Relaxed structures: P63/mmc Ru(10-10) on Fm-3m SrO(100)

6 cells of Ru(10-10) on 5 of SrO(100), with [0001] along [01-3]; the film is strained by +0.5% and −4.6% in the plane and +1.5% along its normal. The learned potential PET-MAD placed the film on the substrate, for up to three pairs of terminations. DFT then relaxed up to 6 Å on each side of the interface, with the rest of the substrate held and the rest of the film rigid, and the same atoms of each slab alone.

The interface (O35Ru60Sr35), relaxed in r2SCAN+rVV10:
130
Lattice="3.6408 7.2816 0 -7.2816 3.6408 0 0 0 43.2" pbc="T T F"
Sr 0 0 7.468
O -1.821 1.816 7.539
Sr -3.641 3.641 7.468
Sr 0 3.641 7.468
O -5.462 5.457 7.539
O -1.822 5.457 7.539
O 1.819 5.457 7.539
Sr -3.641 7.282 7.468
Sr 0 7.282 7.468
O -1.822 9.098 7.539
O -0.001 0.001 10.019
Sr -1.82 1.822 10.018
O -3.642 3.642 10.019
O -0.001 3.642 10.019
Sr -5.461 5.463 10.018
Sr -1.82 5.463 10.018
Sr 1.821 5.463 10.018
O -3.642 7.283 10.019
O -0.001 7.283 10.019
Sr -1.82 9.104 10.018
Sr 0 0 12.6
O -1.82 1.82 12.6
Sr -3.641 3.641 12.6
Sr 0 3.641 12.6
O -5.461 5.461 12.6
O -1.82 5.461 12.6
O 1.82 5.461 12.6
Sr -3.641 7.282 12.6
Sr 0 7.282 12.6
O -1.82 9.102 12.6
O 0 0 15.174
Sr -1.82 1.82 15.174
O -3.641 3.641 15.174
O 0 3.641 15.174
Sr -5.461 5.461 15.174
Sr -1.82 5.461 15.174
Sr 1.82 5.461 15.174
O -3.641 7.282 15.174
O 0 7.282 15.174
Sr -1.82 9.102 15.174
Sr 0 0 17.748
O -1.82 1.82 17.748
Sr -3.641 3.641 17.748
Sr 0 3.641 17.748
O -5.461 5.461 17.748
O -1.82 5.461 17.748
O 1.82 5.461 17.748
Sr -3.641 7.282 17.748
Sr 0 7.282 17.748
O -1.82 9.102 17.748
Sr -1.81 1.834 20.32
O -3.602 3.625 20.3
O 0.002 3.641 20.318
Sr 1.814 5.448 20.319
Sr -5.495 5.455 20.291
Sr -1.784 5.468 20.291
O -3.676 7.298 20.3
Sr -1.819 9.102 20.285
O 0.088 7.303 20.36
O 3.556 7.261 20.36
O -1.817 9.102 22.639
O -5.548 5.445 22.655
O -1.727 5.478 22.653
Sr -3.683 3.775 22.858
Sr -3.592 7.146 22.859
Sr 0.005 3.643 23.042
Sr -0.116 7.417 23.024
Sr -3.519 10.789 23.026
O -1.94 2.012 23.397
O 1.953 5.271 23.401
Ru -2.063 2.324 25.416
Ru 2.09 4.958 25.42
Ru 0.399 1.218 25.766
Ru -4.599 3.65 25.755
Ru -0.366 6.067 25.768
Ru -2.651 7.275 25.753
Ru 0.014 3.642 26.425
Ru -2.433 4.782 26.435
Ru -4.818 6.143 26.435
Ru 1.836 7.284 26.433
Ru -0.545 8.537 26.457
Ru -3.066 9.67 26.456
Ru -0.91 1.837 27.991
Ru -3.303 3.031 28.042
Ru -5.748 4.253 27.996
Ru 0.942 5.447 27.991
Ru -1.502 6.673 27.996
Ru -3.947 7.894 28.041
Ru 1.226 3.042 28.788
Ru -1.195 4.242 28.788
Ru -3.625 5.463 28.789
Ru 3.043 6.675 28.784
Ru 0.629 7.891 28.784
Ru -1.805 9.103 28.796
Ru 0.321 1.213 30.36
Ru -2.104 2.425 30.361
Ru -4.536 3.644 30.371
Ru 2.136 4.86 30.361
Ru -0.289 6.072 30.361
Ru -2.713 7.281 30.371
Ru 0.016 3.642 31.174
Ru -2.412 4.856 31.174
Ru -4.839 6.07 31.174
Ru 1.836 7.283 31.174
Ru -0.591 8.497 31.174
Ru -3.018 9.71 31.174
Ru -0.893 1.821 32.756
Ru -3.32 3.035 32.756
Ru -5.747 4.248 32.756
Ru 0.927 5.462 32.756
Ru -1.5 6.676 32.756
Ru -3.927 7.889 32.756
Ru 1.232 3.034 33.544
Ru -1.195 4.247 33.544
Ru -3.623 5.461 33.544
Ru 3.052 6.675 33.544
Ru 0.625 7.888 33.544
Ru -1.802 9.102 33.544
Ru 0.321 1.214 35.087
Ru -2.106 2.427 35.087
Ru -4.533 3.641 35.087
Ru 2.142 4.855 35.087
Ru -0.285 6.068 35.087
Ru -2.713 7.282 35.087
Ru 0.018 3.639 35.805
Ru -2.409 4.853 35.805
Ru -4.836 6.066 35.805
Ru 1.838 7.28 35.805
Ru -0.589 8.494 35.805
Ru -3.016 9.707 35.805

The strained slab of P63/mmc Ru(10-10) alone (Ru60), relaxed in r2SCAN+rVV10:
60
Lattice="3.6408 7.2816 0 -7.2816 3.6408 0 0 0 24" pbc="T T F"
Ru 0.321 1.217 6.892
Ru -2.106 2.431 6.892
Ru -4.533 3.644 6.892
Ru 2.142 4.858 6.892
Ru -0.286 6.071 6.892
Ru -2.713 7.285 6.892
Ru 0.018 3.644 7.669
Ru -2.41 4.858 7.669
Ru -4.837 6.071 7.669
Ru 1.838 7.285 7.669
Ru -0.589 8.499 7.669
Ru -3.016 9.712 7.669
Ru -0.892 1.824 9.197
Ru -3.32 3.037 9.197
Ru -5.747 4.251 9.197
Ru 0.928 5.465 9.197
Ru -1.499 6.678 9.197
Ru -3.926 7.892 9.197
Ru 1.231 3.037 10.014
Ru -1.196 4.251 10.014
Ru -3.623 5.465 10.014
Ru 3.052 6.678 10.014
Ru 0.625 7.892 10.014
Ru -1.803 9.105 10.014
Ru 0.321 1.217 11.575
Ru -2.106 2.431 11.575
Ru -4.533 3.644 11.575
Ru 2.142 4.858 11.575
Ru -0.286 6.071 11.575
Ru -2.713 7.285 11.575
Ru 0.017 3.644 12.393
Ru -2.41 4.858 12.393
Ru -4.837 6.072 12.393
Ru 1.838 7.285 12.393
Ru -0.589 8.499 12.393
Ru -3.017 9.712 12.393
Ru -0.891 1.823 13.975
Ru -3.319 3.037 13.975
Ru -5.746 4.25 13.975
Ru 0.929 5.464 13.975
Ru -1.498 6.678 13.975
Ru -3.925 7.891 13.975
Ru 1.234 3.036 14.763
Ru -1.194 4.249 14.763
Ru -3.621 5.463 14.763
Ru 3.054 6.676 14.763
Ru 0.627 7.89 14.763
Ru -1.8 9.104 14.763
Ru 0.323 1.216 16.306
Ru -2.104 2.429 16.306
Ru -4.531 3.643 16.306
Ru 2.143 4.857 16.306
Ru -0.284 6.07 16.306
Ru -2.711 7.284 16.306
Ru 0.02 3.641 17.025
Ru -2.407 4.855 17.025
Ru -4.835 6.068 17.025
Ru 1.84 7.282 17.025
Ru -0.587 8.496 17.025
Ru -3.014 9.709 17.025
